Relaxed point defects in ZnBe3Te4 (I-42m)

Each is one defect in a periodic cell, named by the atoms that it adds and removes. Nearby atoms may have rearranged, and its site needn't be the most stable one. Unless it was free, the lattice is the bulk crystal's, which may come from another functional.

One interstitial H atom (Be18HTe24Zn6, charge +1), loosely relaxed in r2SCAN+rVV10:
49
Lattice="2.8763 -8.6289 -5.7371 2.8763 8.6289 -5.7371 8.6289 -2.8763 5.7371" pbc="T T T"
H 6.276 0.483 -10.323
Be 5.782 -2.883 -8.58
Be 8.718 -0.031 -8.472
Be 5.721 2.96 -8.48
Te 4.375 -4.372 -7.219
Te 7.12 -1.363 -7.188
Te 4.392 1.369 -7.194
Be 5.774 -5.732 -5.805
Zn 2.874 -2.865 -5.709
Zn 8.626 -2.889 -5.71
Be 5.756 0.006 -5.704
Be 11.506 -0.013 -5.67
Zn 2.873 2.884 -5.712
Zn 8.631 2.88 -5.672
Be 5.745 5.761 -5.674
Te 7.095 -4.404 -4.209
Te 12.836 -4.419 -4.186
Te 4.391 -1.366 -4.226
Te 10.127 -1.375 -4.211
Te 7.118 1.366 -4.212
Te 4.387 4.384 -4.217
Te 4.536 -6.972 -4.038
Be 2.885 0.02 -2.881
Be 11.501 2.856 -2.865
Be 8.609 5.751 -2.864
Be 8.641 -5.754 -2.84
Be 5.748 -2.862 -2.836
Be 11.493 -2.854 -2.83
Be 8.623 0.001 -2.841
Be 5.759 2.879 -2.849
Te 9.963 -9.949 -1.503
Te 9.995 -4.24 -1.465
Te 1.556 -1.541 -1.51
Te 7.262 -1.508 -1.468
Te 4.249 1.5 -1.484
Te 9.997 1.508 -1.47
Te 7.259 4.245 -1.469
Te 7.302 -7.241 -1.41
Te 4.26 -4.205 -1.412
Zn 11.199 5.444 -0.322
Be 8.625 -2.873 0.015
Zn 5.753 -0.003 0.018
Be 8.607 2.853 0.004
Te 10.011 -7.268 1.522
Te 7.272 -4.232 1.524
Te 4.237 -1.49 1.524
Te 9.994 -1.507 1.503
Te 7.253 1.507 1.508
Be 8.647 0.011 2.859

One interstitial H atom (Be18HTe24Zn6, charge -1), loosely relaxed in r2SCAN+rVV10:
49
Lattice="2.8763 -8.6289 -5.7371 2.8763 8.6289 -5.7371 8.6289 -2.8763 5.7371" pbc="T T T"
Zn 5.792 -0.025 -11.378
Be 8.623 0.044 -8.558
Be 5.743 2.897 -8.564
Be 5.748 -2.87 -8.506
Te 4.389 -4.4 -7.245
Te 7.137 -1.33 -7.184
Te 4.381 1.379 -7.193
Zn 2.945 -2.907 -5.754
Zn 8.661 -2.922 -5.754
Be 5.724 -5.679 -5.734
Be 5.751 0.007 -5.703
Be 11.468 0.045 -5.654
Zn 2.865 2.912 -5.693
Zn 8.608 2.885 -5.688
Be 5.738 5.762 -5.701
Te 4.391 -7.077 -4.196
Te 7.122 -4.369 -4.218
Te 12.878 -4.404 -4.21
Te 4.374 -1.354 -4.214
Te 10.112 -1.362 -4.209
Te 7.106 1.375 -4.206
Te 4.377 4.413 -4.205
Be 8.614 -5.747 -2.858
Be 5.758 -2.863 -2.856
Be 11.522 -2.869 -2.868
Be 2.853 0.004 -2.856
Be 8.61 -0.005 -2.835
Be 5.748 2.905 -2.814
Be 11.508 2.876 -2.826
Te 10.039 -4.275 -1.521
Te 1.504 -1.501 -1.461
Te 7.252 -1.518 -1.461
Te 9.979 1.518 -1.462
Te 4.165 1.567 -1.526
Te 7.269 4.235 -1.502
Te 7.266 -7.241 -1.446
Te 4.243 -4.216 -1.45
Te 9.993 -9.98 -1.278
Be 8.689 -2.952 -0.058
Zn 5.661 0.079 -0.071
Be 8.579 2.892 0.001
Te 10.007 -1.571 1.447
Te 10.008 -7.228 1.531
Te 7.323 -4.27 1.476
Te 4.192 -1.427 1.481
Te 7.184 1.531 1.467
H 7.103 -1.406 1.584
Be 6.285 -2.27 2.402
Be 7.974 -0.581 2.357

One interstitial H atom (Be18HTe24Zn6, atomic moments summing to 0.6 μB), loosely relaxed in r2SCAN+rVV10:
49
Lattice="2.8763 -8.6289 -5.7371 2.8763 8.6289 -5.7371 8.6289 -2.8763 5.7371" pbc="T T T"
Be 5.729 -2.898 -8.582
Be 8.699 0.014 -8.494
Be 5.767 2.947 -8.489
Te 4.376 -4.408 -7.186
Te 7.103 -1.354 -7.222
Te 4.396 1.357 -7.215
Be 5.81 -5.698 -5.709
Zn 2.884 -2.866 -5.704
Zn 8.655 -2.84 -5.747
Be 5.749 -0.004 -5.716
Be 11.55 -0.023 -5.678
Zn 8.622 2.876 -5.694
Be 5.711 5.777 -5.682
H 3.472 -8.069 -4.866
Te 12.786 -4.476 -4.205
Te 7.182 -4.327 -4.218
Te 4.389 -1.36 -4.213
Te 10.145 -1.363 -4.217
Te 7.111 1.36 -4.22
Te 4.357 4.376 -4.223
Te 4.662 -6.842 -3.924
Be 11.5 -2.884 -2.855
Be 11.505 2.839 -2.88
Be 5.733 2.865 -2.855
Be 8.587 5.748 -2.874
Be 8.638 -5.748 -2.827
Be 5.762 -2.862 -2.835
Be 2.859 -0.003 -2.847
Be 8.626 -0.002 -2.848
Te 9.946 -9.999 -1.51
Te 9.999 -4.231 -1.453
Te 1.503 -1.56 -1.513
Te 7.268 -1.507 -1.46
Te 4.223 1.508 -1.462
Te 9.984 1.505 -1.474
Te 7.249 4.221 -1.482
Te 7.322 -7.256 -1.387
Te 4.253 -4.177 -1.394
Zn 11.254 5.505 -0.187
Be 8.618 -2.884 0.029
Zn 5.726 -0.02 0.023
Zn 11.497 -0.014 0.01
Be 8.57 2.82 0.02
Te 10.039 -7.285 1.519
Te 7.253 -4.245 1.521
Te 4.202 -1.492 1.519
Te 9.994 -1.516 1.511
Te 7.221 1.474 1.525
Be 8.623 -0.022 2.886
